Relaxed point defects in KTlTiO3 (Pbcm)

Each is one defect in a periodic cell, named by the atoms that it adds and removes. Nearby atoms may have rearranged, and its site needn't be the most stable one. Unless it was free, the lattice is the bulk crystal's, which may come from another functional.

One O vacancy (K16O47Ti16Tl16, charge +2), loosely relaxed in r2SCAN:
95
Lattice="10.2013 -7.0528 0 -10.2013 -7.0528 0 0 -7.0528 -10.9633" pbc="T T T"
O 6.3 -15.914 -10.95
O 3.775 -12.331 -10.962
O -1.364 -15.984 -10.944
Tl 0.675 -7.838 -9.791
Ti -2.619 -15.269 -9.604
Tl 0.813 -14.84 -9.598
K 4.198 -14.779 -9.552
O -2.6 -13.502 -9.609
O 7.33 -13.497 -9.577
Ti 2.534 -11.727 -9.61
Tl -0.853 -11.378 -9.607
K -4.127 -11.264 -9.603
K 5.885 -11.219 -9.647
O 2.514 -9.957 -9.624
Ti -2.675 -8.195 -9.595
K -6.09 -14.837 -9.522
Tl -1.044 -18.462 -9.403
O 2.628 -16.913 -9.298
Ti -7.533 -11.615 -9.3
O -1.297 -15.886 -8.24
O -3.837 -15.811 -8.217
O -8.809 -12.397 -8.224
O 1.278 -12.33 -8.23
O 3.809 -12.298 -8.237
O -6.223 -12.21 -8.181
O -3.831 -8.888 -8.21
O -1.297 -8.673 -8.235
O 7.557 -11.142 -6.961
Tl 0.96 -9.703 -7.007
Tl 0.878 -16.776 -6.882
Ti -2.575 -16.429 -6.862
K 6.035 -13.382 -6.928
Tl -0.785 -13.329 -6.854
Ti 2.604 -12.886 -6.877
Ti -2.531 -9.382 -6.858
O 2.934 -7.641 -6.853
O 2.566 -14.649 -6.837
K -4.125 -13.362 -6.849
Ti -7.502 -12.972 -6.766
O -2.48 -11.15 -6.838
K 4.312 -9.912 -6.784
K -5.969 -9.799 -6.771
Tl -0.815 -6.366 -6.753
O -1.289 -15.891 -5.471
O 3.899 -12.393 -5.495
O -6.296 -12.295 -5.465
O 1.379 -12.095 -5.532
O -3.762 -8.816 -5.479
O -1.233 -8.784 -5.478
O 6.404 -8.783 -5.473
O 1.382 -5.536 -5.439
Tl -0.806 -11.221 -4.316
Ti 2.692 -11.714 -4.195
K -5.973 -7.838 -4.188
Tl -0.8 -4.312 -4.177
Tl 0.871 -14.966 -4.132
K 6.062 -11.308 -4.122
O -7.641 -10.04 -4.113
O 2.935 -9.995 -4.105
Ti 7.64 -8.259 -4.073
Ti -2.547 -8.238 -4.085
K 4.304 -7.719 -4.147
O -2.547 -6.474 -4.053
Ti 2.607 -4.749 -4.083
K -4.15 -11.32 -4.025
Tl 0.946 -7.913 -4.047
O -2.557 -13.54 -3.921
O 3.975 -12.476 -2.785
O 1.386 -12.295 -2.748
O -1.304 -8.931 -2.714
O 6.367 -8.865 -2.734
O 8.907 -8.884 -2.724
O -3.841 -8.776 -2.746
O 1.283 -5.316 -2.737
O 3.816 -5.33 -2.723
Tl -1.061 -13.227 -1.673
Ti 2.664 -13.072 -1.671
O -7.561 -7.775 -1.672
O -2.86 -11.191 -1.361
K -5.993 -9.91 -1.409
K 4.124 -9.858 -1.437
Ti -2.67 -9.439 -1.357
K -4.137 -6.383 -1.382
Tl -0.866 -6.238 -1.411
Tl 0.824 -2.799 -1.427
Tl 0.697 -9.769 -1.265
Ti 7.578 -9.426 -1.339
O 2.545 -7.672 -1.312
K 5.889 -6.415 -1.289
Ti 2.541 -5.904 -1.349
O -2.651 -4.139 -1.285
O -3.892 -8.754 -0.004
O -7.139 -5.292 -0.003
O 1.252 -5.293 0
O -1.373 -1.676 -0.003

One O vacancy (K16O47Ti16Tl16, charge +1, atomic moments summing to 0.5 μB), loosely relaxed in r2SCAN:
95
Lattice="10.2013 -7.0528 0 -10.2013 -7.0528 0 0 -7.0528 -10.9633" pbc="T T T"
O -1.314 -15.901 -10.898
O 6.304 -15.87 -10.911
O -3.846 -15.761 -10.898
O 1.362 -12.375 -10.937
O -6.751 -12.306 -10.948
O 3.888 -12.341 -10.928
O -1.376 -8.687 -10.927
Tl 0.791 -7.741 -10.154
Tl -0.892 -18.434 -10.052
Tl -0.784 -11.29 -9.976
Tl 0.812 -14.847 -9.74
K 4.175 -14.842 -9.631
Ti 2.641 -11.781 -9.566
Ti -2.585 -15.28 -9.5
O 7.436 -13.486 -9.452
K -4.064 -11.281 -9.497
K 5.963 -11.251 -9.469
O 2.793 -10.023 -9.516
Ti -2.668 -8.193 -9.533
K -6.027 -14.806 -9.413
O -2.525 -13.509 -9.395
O 2.547 -16.982 -9.28
Ti -7.509 -11.685 -9.342
O -8.747 -12.557 -8.258
O -1.317 -15.929 -8.168
O -3.853 -15.839 -8.161
O 3.81 -12.497 -8.19
O 1.289 -12.218 -8.2
O -3.897 -8.852 -8.166
O -1.374 -8.721 -8.175
O -6.218 -12.166 -8.133
Tl 0.94 -9.647 -7.392
Tl -0.895 -6.245 -7.277
Tl -0.905 -13.251 -7.205
Tl 0.749 -16.903 -7.09
Ti -2.634 -16.448 -6.774
K 5.99 -13.423 -6.813
Ti 2.517 -12.918 -6.831
K -6.078 -9.731 -6.782
Ti -2.625 -9.362 -6.79
O 2.256 -14.676 -6.737
K -4.19 -13.388 -6.713
Ti -7.494 -12.958 -6.749
O -2.603 -11.133 -6.725
O 7.41 -11.15 -6.676
K 4.262 -9.966 -6.725
O 3.078 -7.604 -6.743
O 3.852 -12.547 -5.46
O 1.391 -12.015 -5.501
O -1.337 -15.907 -5.416
O -6.349 -12.167 -5.429
O -3.874 -8.786 -5.416
O 6.341 -8.761 -5.428
O -1.35 -8.745 -5.43
O 1.362 -5.587 -5.431
Tl 0.762 -14.843 -4.463
Tl -0.834 -11.259 -4.51
Tl 0.892 -7.985 -4.453
Tl -0.89 -4.414 -4.47
Ti 2.718 -11.752 -4.143
K 5.987 -11.289 -4.111
O 3.147 -10.072 -4.053
K -4.177 -11.286 -4.03
O -7.908 -10.034 -4.039
Ti 7.576 -8.257 -4.031
Ti -2.629 -8.231 -4.024
K -6.074 -7.94 -4.042
K 4.26 -7.685 -4.037
Ti 2.542 -4.742 -4.048
O -2.706 -13.546 -3.934
O -2.672 -6.471 -3.88
O 3.974 -12.595 -2.763
O 1.452 -12.189 -2.669
O -3.876 -8.876 -2.669
O -1.346 -8.851 -2.672
O 6.341 -8.896 -2.689
O 8.87 -8.83 -2.682
O 1.316 -5.475 -2.733
O 3.832 -5.189 -2.694
Tl -0.882 -13.298 -1.837
Tl 0.835 -2.803 -1.793
Tl -0.818 -6.297 -1.658
Tl 0.825 -9.668 -1.56
Ti 2.687 -13.032 -1.545
O -7.637 -7.737 -1.472
K 4.206 -9.915 -1.4
Ti -2.631 -9.402 -1.28
Ti 7.58 -9.392 -1.288
O 2.784 -7.656 -1.268
K -4.108 -6.344 -1.331
K 6.001 -6.346 -1.29
Ti 2.636 -5.9 -1.322
K -6.004 -9.873 -1.188
O -2.674 -11.167 -1.121
O -2.62 -4.105 -1.14

One K vacancy (K15O48Ti16Tl16, charge -1), loosely relaxed in r2SCAN:
95
Lattice="10.2013 -7.0528 0 -10.2013 -7.0528 0 0 -7.0528 -10.9633" pbc="T T T"
Tl -0.849 -18.495 -9.552
O 2.622 -17.098 -9.607
Ti -2.535 -15.321 -9.605
Tl 1.322 -14.968 -9.552
K -5.983 -14.803 -9.604
O -2.485 -13.55 -9.616
O 7.507 -13.544 -9.605
Ti -7.588 -11.809 -9.602
Ti 2.621 -11.745 -9.605
K -4.137 -11.339 -9.6
Tl -0.764 -11.295 -9.567
K 5.983 -11.304 -9.607
O 2.701 -9.98 -9.62
Ti -2.598 -8.252 -9.601
Tl 0.846 -7.863 -9.567
O -1.307 -15.988 -8.23
O -3.835 -15.817 -8.237
O -8.864 -12.418 -8.225
O -6.32 -12.332 -8.236
O 1.278 -12.282 -8.234
O 3.809 -12.289 -8.203
O -3.78 -8.921 -8.237
O -1.268 -8.759 -8.216
K -6.066 -9.715 -7.106
K 5.905 -13.503 -7.049
Tl -0.82 -13.4 -7.004
Ti -2.642 -16.495 -6.872
Ti 2.543 -12.876 -6.854
O 7.396 -11.196 -6.916
K 4.225 -9.885 -6.88
Ti -2.549 -9.425 -6.86
Tl 0.758 -16.896 -6.808
O 2.474 -14.644 -6.805
K -4.181 -13.378 -6.799
Ti -7.553 -12.909 -6.839
O -2.503 -11.195 -6.831
Tl 0.91 -9.694 -6.762
O 2.806 -7.608 -6.788
Tl -0.884 -6.242 -6.744
O -1.343 -15.96 -5.49
O 3.816 -12.353 -5.477
O -6.334 -12.224 -5.505
O 1.282 -12.227 -5.504
O -3.832 -8.854 -5.51
O -1.289 -8.784 -5.482
O 6.325 -8.837 -5.489
O 1.332 -5.324 -5.47
Tl 0.842 -14.873 -4.176
O -2.692 -13.551 -4.194
Tl -0.88 -11.433 -4.24
K 5.991 -11.301 -4.167
O 2.609 -9.942 -4.174
Ti 2.594 -11.707 -4.115
K -4.21 -11.301 -4.089
O -7.6 -9.94 -4.093
Ti -2.617 -8.266 -4.111
Ti 7.584 -8.257 -4.134
K -6.002 -7.752 -4.129
K 4.203 -7.753 -4.118
O -2.686 -6.506 -4.067
Ti 2.591 -4.652 -4.129
Tl 0.845 -7.819 -3.974
Tl -0.891 -4.38 -3.921
O 1.331 -12.354 -2.764
O -1.346 -8.92 -2.752
O -3.879 -8.837 -2.756
O 8.916 -8.768 -2.761
O 3.817 -5.297 -2.771
O 3.868 -12.221 -2.737
O 6.37 -8.849 -2.733
O 1.283 -5.174 -2.736
O -7.409 -7.61 -1.475
O 2.481 -7.6 -1.47
Tl -0.883 -13.289 -1.411
Ti 2.647 -12.91 -1.403
K -5.98 -9.887 -1.369
Ti -2.648 -9.449 -1.374
Ti 7.657 -9.42 -1.387
K -4.17 -6.323 -1.445
Ti 2.546 -5.834 -1.394
O -2.487 -4.138 -1.434
Tl 0.904 -2.652 -1.399
O -2.817 -11.202 -1.342
Tl 0.759 -9.841 -1.344
K 5.9 -6.455 -1.202
Tl -0.818 -6.361 -1.158
K 4.137 -9.718 -1.135
O 1.337 -12.425 -0.01
O -1.311 -8.95 -0.009
O 6.428 -8.93 -0.005
O -3.838 -8.771 -0.005
O -6.32 -5.288 -0.007
O 1.281 -5.251 -0.004
O 3.81 -5.247 -0.042
O -1.268 -1.7 -0.026

One Ti vacancy (K16O48Ti15Tl16, charge -4), loosely relaxed in r2SCAN:
95
Lattice="10.2013 -7.0528 0 -10.2013 -7.0528 0 0 -7.0528 -10.9633" pbc="T T T"
O 3.888 -12.621 -10.939
Tl 0.405 -19.08 -9.598
O 1.706 -16.362 -9.587
Ti -2.623 -15.125 -9.595
K 4.002 -14.963 -9.599
K -6.08 -14.522 -9.596
Tl 0.543 -14.377 -9.565
O 7.211 -13.64 -9.599
O -2.772 -13.371 -9.605
Ti 2.871 -11.66 -9.595
K -4.559 -11.328 -9.596
Tl -0.748 -11.302 -9.553
K 6.296 -11.189 -9.594
O 3.578 -10.068 -9.598
Tl 0.923 -8.44 -9.58
Ti -2.799 -8.32 -9.595
O 3.878 -12.629 -8.252
O -3.841 -15.701 -8.225
O -1.331 -15.725 -8.22
O 1.525 -11.741 -8.157
O -4.021 -8.967 -8.206
O -1.49 -8.783 -8.207
O -6.492 -12.258 -8.002
O 1.183 -6.564 -8.03
Tl 0.814 -16.836 -7.434
K 4.421 -10.022 -6.979
Ti -2.625 -16.342 -6.875
O 2.252 -14.608 -6.869
K 6.012 -13.406 -6.94
Ti 2.533 -12.833 -6.883
O 7.319 -11.026 -6.89
Tl -0.89 -6.472 -6.873
K -4.312 -13.403 -6.823
Ti -7.531 -13.144 -6.85
Ti -2.707 -9.419 -6.823
O -2.757 -11.18 -6.72
K -6.144 -9.919 -6.689
Tl -0.981 -13.048 -6.643
O 3.27 -7.759 -6.639
Tl 1.077 -9.559 -6.49
O 3.82 -12.375 -5.569
O -1.331 -15.812 -5.484
O 1.273 -12.21 -5.492
O -1.391 -8.794 -5.49
O -3.915 -8.749 -5.476
O 6.355 -8.739 -5.473
O 1.391 -5.397 -5.468
O -6.258 -12.352 -5.324
Tl 0.921 -14.976 -4.563
Tl -0.698 -4.293 -4.452
O -2.599 -13.465 -4.192
K 6.064 -11.251 -4.18
O -7.5 -9.997 -4.19
K 4.218 -7.754 -4.156
Ti 2.639 -11.779 -4.079
K -4.12 -11.266 -4.052
Ti -2.609 -8.166 -4.114
Ti 7.611 -8.175 -4.119
K -5.982 -7.753 -4.069
O -2.66 -6.407 -4.075
Ti 2.642 -4.722 -4.147
O 2.706 -10.001 -4.043
Tl -0.685 -11.316 -3.719
Tl 0.914 -7.896 -3.65
O 3.94 -12.355 -2.903
O 1.389 -12.451 -2.754
O -3.852 -8.746 -2.753
O 6.298 -8.724 -2.75
O 8.823 -8.809 -2.737
O -1.337 -8.704 -2.736
O 3.828 -5.319 -2.659
O 1.281 -5.166 -2.731
Tl 1.077 -2.508 -1.699
O -6.93 -7.759 -1.587
K 4.064 -9.925 -1.544
Tl -0.964 -5.981 -1.486
O -2.766 -4.123 -1.518
O -2.85 -11.021 -1.351
Ti 7.498 -9.416 -1.403
Ti -2.62 -9.278 -1.355
O 2.275 -7.562 -1.357
K -4.31 -6.348 -1.41
Ti -7.531 -6.093 -1.375
Tl -0.888 -13.539 -1.343
K -5.777 -10.022 -1.255
K 6.021 -6.344 -1.277
Ti 2.545 -5.786 -1.342
Tl 0.821 -9.763 -0.772
O -9.016 -6.572 -0.192
O -6.493 -5.205 -0.224
O 1.523 -4.708 -0.064
O 6.181 -8.966 -0.022
O -3.839 -8.657 0
O -1.328 -8.654 -0.007
O -1.487 -1.736 -0.017

One Ti vacancy (K16O48Ti15Tl16, charge -3, atomic moments summing to 0.8 μB), loosely relaxed in r2SCAN:
95
Lattice="10.2013 -7.0528 0 -10.2013 -7.0528 0 0 -7.0528 -10.9633" pbc="T T T"
O 3.86 -12.613 -10.951
Tl 1.988 -18.825 -9.598
O 1.763 -16.466 -9.584
Ti -2.62 -15.162 -9.598
K 4.018 -14.952 -9.608
K -6.011 -14.617 -9.601
O 7.236 -13.626 -9.601
O -2.748 -13.407 -9.604
Ti 2.825 -11.696 -9.594
K -4.426 -11.325 -9.598
K 6.239 -11.21 -9.594
O 3.496 -10.088 -9.596
Ti -2.798 -8.309 -9.597
Tl 0.962 -8.347 -9.574
Tl 0.57 -14.429 -9.539
Tl -0.77 -11.25 -9.541
O -1.341 -15.77 -8.221
O -3.862 -15.721 -8.231
O 3.844 -12.63 -8.24
O 1.456 -11.815 -8.177
O -4.017 -8.947 -8.209
O -1.479 -8.784 -8.217
O -6.519 -12.222 -8.059
O 1.227 -6.449 -8.059
Tl 0.682 -16.888 -7.349
Tl -0.912 -6.367 -7.11
K 4.371 -10.036 -6.955
Ti -2.664 -16.346 -6.858
O 2.176 -14.629 -6.88
K 6.006 -13.405 -6.912
Ti 2.485 -12.861 -6.884
O 7.27 -11.026 -6.862
K -4.309 -13.393 -6.845
Ti -7.543 -13.144 -6.788
Ti -2.708 -9.403 -6.825
O -2.756 -11.168 -6.738
K -6.182 -9.861 -6.7
Tl -1.003 -13.07 -6.631
O 3.256 -7.735 -6.625
Tl 0.973 -9.632 -6.515
O 3.783 -12.413 -5.552
O -1.347 -15.833 -5.482
O 1.246 -12.183 -5.503
O -3.921 -8.751 -5.477
O -1.388 -8.783 -5.502
O 6.337 -8.708 -5.468
O -6.282 -12.314 -5.371
O 1.378 -5.477 -5.425
Tl 0.884 -14.974 -4.484
Tl -0.762 -4.369 -4.47
O -2.564 -13.453 -4.194
K 6.043 -11.241 -4.17
O -7.538 -10.002 -4.187
Ti 2.621 -11.783 -4.092
K -4.133 -11.261 -4.075
Ti -2.607 -8.158 -4.129
Ti 7.619 -8.168 -4.11
K -5.995 -7.755 -4.087
K 4.203 -7.752 -4.14
O -2.652 -6.395 -4.087
Ti 2.623 -4.724 -4.134
O 2.679 -10.009 -4.048
Tl -0.737 -11.381 -3.682
Tl 0.879 -7.89 -3.719
O 3.92 -12.323 -2.859
O 1.38 -12.531 -2.791
O -3.867 -8.727 -2.762
O 6.299 -8.718 -2.754
O 8.829 -8.803 -2.73
O -1.349 -8.708 -2.744
O 3.796 -5.345 -2.677
O 1.256 -5.139 -2.715
Tl 0.972 -2.584 -1.662
O -6.939 -7.741 -1.602
K 4.036 -9.868 -1.541
Tl -0.977 -6.004 -1.474
O -2.769 -4.109 -1.506
Ti 2.666 -13.149 -1.435
O -2.869 -11.02 -1.388
Ti 7.499 -9.401 -1.405
Ti -2.646 -9.279 -1.377
K -4.299 -6.34 -1.401
K -5.818 -10.035 -1.273
O 2.219 -7.58 -1.348
K 6.024 -6.337 -1.304
Ti 2.505 -5.807 -1.338
Tl -0.894 -13.436 -1.108
Tl 0.707 -9.792 -0.848
O -8.962 -6.465 -0.157
O -6.511 -5.171 -0.17
O 6.186 -8.945 -0.023
O -3.853 -8.682 0
O -1.33 -8.683 -0.012
O 1.452 -4.792 -0.038
O -1.476 -1.738 -0.009

One Tl vacancy (K16O48Ti16Tl15, charge -1), loosely relaxed in r2SCAN:
95
Lattice="10.2013 -7.0528 0 -10.2013 -7.0528 0 0 -7.0528 -10.9633" pbc="T T T"
O 1.317 -19.572 -10.951
O 3.851 -12.395 -10.959
O -1.365 -8.77 -10.96
Tl -0.936 -18.627 -9.594
O 2.385 -17.091 -9.598
Ti -2.555 -15.263 -9.6
K 3.93 -14.884 -9.592
K -5.97 -14.78 -9.605
O -2.611 -13.493 -9.602
O 7.449 -13.498 -9.599
Ti -7.644 -11.809 -9.601
Ti 2.613 -11.74 -9.596
K -4.194 -11.286 -9.598
Tl -0.81 -11.237 -9.588
K 5.954 -11.237 -9.599
O 2.809 -9.991 -9.596
Ti -2.683 -8.21 -9.598
Tl 0.842 -7.899 -9.58
O -1.318 -15.856 -8.218
O -3.838 -15.828 -8.236
O -8.888 -12.511 -8.245
O 3.858 -12.393 -8.236
O -6.362 -12.263 -8.225
O 1.327 -12.225 -8.206
O -3.902 -8.832 -8.225
O -1.364 -8.77 -8.236
Tl 0.878 -16.687 -7.394
Tl -0.792 -13.345 -7.079
Ti -2.611 -16.45 -6.864
O 2.614 -14.683 -6.855
K -4.185 -13.39 -6.858
K 5.994 -13.425 -6.906
Ti 2.604 -12.911 -6.87
O -2.638 -11.171 -6.896
O 7.459 -11.156 -6.896
K 4.242 -9.906 -6.893
Ti -2.62 -9.409 -6.868
O 2.821 -7.64 -6.851
Ti -7.567 -12.944 -6.846
K -6.022 -9.865 -6.759
Tl 0.891 -9.707 -6.742
Tl -0.82 -6.279 -6.703
O -1.33 -15.902 -5.473
O 3.857 -12.361 -5.494
O -6.312 -12.322 -5.484
O 1.326 -12.309 -5.493
O -3.855 -8.848 -5.478
O -1.32 -8.822 -5.504
O 6.34 -8.793 -5.496
O 1.354 -5.348 -5.475
Tl 0.86 -15.017 -4.408
Tl -0.793 -11.397 -4.16
K 6.033 -11.299 -4.174
K 4.206 -7.746 -4.169
O -2.65 -6.476 -4.151
O -2.656 -13.53 -4.081
Ti 2.623 -11.763 -4.117
K -4.172 -11.298 -4.063
O -7.491 -9.993 -4.105
O 2.686 -9.997 -4.139
Ti -2.602 -8.24 -4.116
Ti 7.596 -8.241 -4.119
K -5.989 -7.741 -4.062
Ti 2.628 -4.703 -4.124
Tl -0.79 -4.338 -4.059
Tl 0.856 -7.951 -3.812
O 1.354 -12.412 -2.76
O 3.888 -12.311 -2.751
O -1.329 -8.856 -2.762
O 6.344 -8.851 -2.757
O -3.858 -8.792 -2.74
O 8.879 -8.818 -2.73
O 3.857 -5.311 -2.742
O 1.328 -5.234 -2.739
Tl -0.816 -13.337 -1.514
K 4.175 -9.858 -1.468
Tl 0.886 -2.645 -1.467
Ti 2.637 -12.951 -1.394
K -5.955 -9.912 -1.351
Ti -2.611 -9.398 -1.37
Ti 7.58 -9.41 -1.367
O -7.364 -7.644 -1.384
O 2.596 -7.627 -1.39
K -4.186 -6.336 -1.378
Ti 2.6 -5.854 -1.37
O -2.743 -11.157 -1.339
K 5.993 -6.375 -1.329
O -2.632 -4.119 -1.341
Tl -0.79 -6.288 -1.14
Tl 0.872 -9.639 -0.838
O -3.839 -8.777 0
O -1.317 -8.805 -0.017
O 6.301 -8.834 -0.008
O -6.363 -5.203 -0.014
O 1.328 -5.165 -0.024

One interstitial O atom (K16O49Ti16Tl16, charge -2), loosely relaxed in r2SCAN:
97
Lattice="10.2013 -7.0528 0 -10.2013 -7.0528 0 0 -7.0528 -10.9633" pbc="T T T"
O 3.818 -12.526 -10.958
O 1.333 -12.064 -10.955
O 1.429 -19.553 -10.939
O -1.3 -16.106 -10.925
O 6.314 -16.006 -10.922
Tl 1.007 -15.196 -9.996
Tl -0.899 -18.479 -9.691
O 2.692 -17.049 -9.712
O 3.108 -9.958 -9.732
K -5.908 -14.686 -9.629
O 7.08 -13.551 -9.553
Ti -7.512 -11.766 -9.623
Ti 2.715 -11.662 -9.606
K -4.032 -11.392 -9.65
K 5.958 -11.157 -9.637
Ti -2.671 -8.184 -9.585
Ti -2.491 -15.271 -9.542
O -2.146 -13.512 -9.482
K 4.273 -14.786 -9.41
Tl 0.906 -7.802 -9.409
Tl -0.688 -11.153 -9.204
O -1.308 -16.27 -8.288
O 3.938 -12.304 -8.251
O -3.75 -15.589 -8.206
O -8.808 -12.363 -8.237
O -6.265 -12.299 -8.229
O 1.46 -11.943 -8.163
O -3.786 -9.039 -8.195
O -1.321 -8.443 -8.175
Tl -0.359 -13.853 -7.314
O 6.941 -11.171 -7.061
K 4.347 -9.808 -7.056
Tl 0.873 -17.02 -6.85
Ti -7.498 -12.934 -6.852
Ti 2.697 -12.778 -6.853
O -2.096 -11.087 -6.859
O 2.711 -7.648 -6.9
Ti -2.58 -16.636 -6.833
O 2.933 -14.522 -6.849
K 5.908 -13.521 -6.839
K -5.991 -9.884 -6.772
Ti -2.466 -9.336 -6.835
K -3.872 -13.263 -6.693
Tl -0.912 -6.126 -6.748
Tl 0.947 -9.665 -6.416
O 8.994 -9.841 -5.576
O -6.25 -12.454 -5.485
O 1.32 -12.379 -5.463
O 3.829 -12.084 -5.489
O -3.789 -8.999 -5.47
O 6.489 -8.731 -5.503
O -1.311 -8.463 -5.504
O 1.418 -5.225 -5.496
O -1.331 -14.088 -5.109
Tl -1.039 -11.806 -4.514
K 5.977 -11.17 -4.277
Tl 0.701 -15.043 -4.205
K 4.239 -7.812 -4.172
O -2.993 -6.448 -4.197
Ti 2.523 -11.741 -4.082
O -7.068 -10.095 -4.111
Ti -2.681 -8.177 -4.109
Ti 7.527 -7.983 -4.092
K -6.063 -7.677 -4.117
Ti 2.72 -4.732 -4.103
O 2.318 -9.97 -3.961
K -4.331 -11.145 -3.873
Tl 0.74 -7.594 -3.798
Tl -0.95 -4.45 -3.845
O -3.482 -13.545 -3.712
O 1.36 -12.585 -2.756
O 3.854 -12.197 -2.756
O 6.332 -9.052 -2.716
O -3.925 -8.706 -2.727
O -1.397 -8.707 -2.729
O 8.832 -8.542 -2.702
O 3.818 -5.524 -2.718
O 1.373 -4.981 -2.686
Tl 0.589 -10.125 -1.766
K -4.161 -6.202 -1.591
Tl -0.896 -13.333 -1.442
Ti 2.703 -12.966 -1.373
Ti 7.569 -9.361 -1.362
O -7.228 -7.636 -1.385
O 2.21 -7.606 -1.36
O -3.043 -11.007 -1.274
K -5.942 -9.918 -1.347
K 4.043 -9.755 -1.324
Ti -2.681 -9.291 -1.349
Ti 2.515 -5.842 -1.35
Tl 0.859 -2.63 -1.278
K 5.957 -6.386 -1.227
O -2.393 -4.071 -1.246
Tl -0.859 -6.106 -0.928
O -3.772 -8.461 -0.003
O -6.244 -5.224 -0.02
O -1.38 -1.412 -0.026

One interstitial O atom (K16O49Ti16Tl16, charge -1, atomic moments summing to 0.9 μB), loosely relaxed in r2SCAN:
97
Lattice="10.2013 -7.0528 0 -10.2013 -7.0528 0 0 -7.0528 -10.9633" pbc="T T T"
O 3.825 -12.507 -10.96
O 1.427 -19.496 -10.944
O -1.299 -16.14 -10.896
Tl 1.036 -15.217 -9.973
O 2.75 -17.02 -9.686
K -5.926 -14.715 -9.663
K -4.042 -11.401 -9.659
O 2.993 -9.976 -9.71
Tl -0.879 -18.531 -9.644
O 7.062 -13.558 -9.587
Ti -7.503 -11.734 -9.616
Ti 2.682 -11.702 -9.611
K 5.959 -11.176 -9.628
Ti -2.676 -8.182 -9.602
Ti -2.463 -15.295 -9.533
K 4.295 -14.777 -9.433
O -2.04 -13.554 -9.376
Tl 0.907 -7.772 -9.389
Tl -0.682 -11.135 -9.203
O -1.333 -16.285 -8.224
O -3.782 -15.64 -8.232
O -8.809 -12.27 -8.225
O -6.27 -12.327 -8.238
O 3.915 -12.298 -8.244
O 1.404 -12.115 -8.192
O -3.787 -9.048 -8.227
O -1.33 -8.421 -8.185
Tl -0.389 -13.871 -7.291
K 4.262 -9.795 -7.072
O 6.963 -11.194 -7.001
K 5.895 -13.535 -6.854
Ti -7.515 -12.919 -6.863
Ti 2.682 -12.816 -6.857
O -2.093 -11.073 -6.881
Ti -2.472 -9.327 -6.854
O 2.61 -7.633 -6.921
Tl 0.817 -17.009 -6.764
Ti -2.687 -16.606 -6.844
O 2.923 -14.558 -6.829
K -5.986 -9.893 -6.781
K -3.877 -13.252 -6.704
Tl -0.923 -6.148 -6.661
Tl 0.935 -9.631 -6.445
O -6.257 -12.473 -5.485
O 1.314 -12.408 -5.463
O 3.818 -12.094 -5.497
O -3.775 -8.986 -5.477
O 6.344 -8.709 -5.531
O -1.287 -8.492 -5.508
O 1.42 -5.181 -5.498
O 8.754 -9.525 -5.382
O -1.507 -13.9 -5.148
Tl -0.985 -11.632 -4.535
K 5.971 -11.209 -4.295
Tl 0.768 -14.871 -4.202
Ti 7.611 -8.231 -4.163
K 4.229 -7.828 -4.173
O -2.916 -6.439 -4.198
Ti 2.53 -11.739 -4.094
O -7.071 -10.092 -4.088
Ti -2.657 -8.177 -4.109
K -6.032 -7.686 -4.116
Ti 2.726 -4.733 -4.103
O 2.307 -9.97 -3.997
K -4.295 -11.188 -3.88
Tl 0.761 -7.6 -3.78
Tl -0.932 -4.382 -3.796
O -3.193 -13.593 -3.739
O 1.347 -12.59 -2.768
O 3.843 -12.177 -2.754
O 6.397 -9.023 -2.783
O -3.914 -8.69 -2.737
O -1.386 -8.718 -2.718
O 8.902 -8.667 -2.727
O 3.843 -5.552 -2.736
O 1.382 -5.031 -2.691
Tl 0.607 -10.127 -1.724
K -4.164 -6.189 -1.614
Tl -0.922 -13.346 -1.504
Ti 2.697 -12.953 -1.37
K -5.933 -9.923 -1.352
Ti 7.618 -9.381 -1.363
O -7.248 -7.628 -1.383
Ti 2.537 -5.862 -1.357
O -3.096 -10.988 -1.283
K 4.074 -9.759 -1.325
Ti -2.683 -9.284 -1.349
O 2.237 -7.629 -1.338
K 5.977 -6.385 -1.268
O -2.384 -4.091 -1.255
Tl 0.897 -2.619 -1.257
Tl -0.837 -6.138 -0.912
O 6.333 -8.96 -0.002
O -3.732 -8.382 -0.014
O -6.25 -5.225 -0.025
O 1.325 -5.081 -0.002
O -1.369 -1.441 -0.042
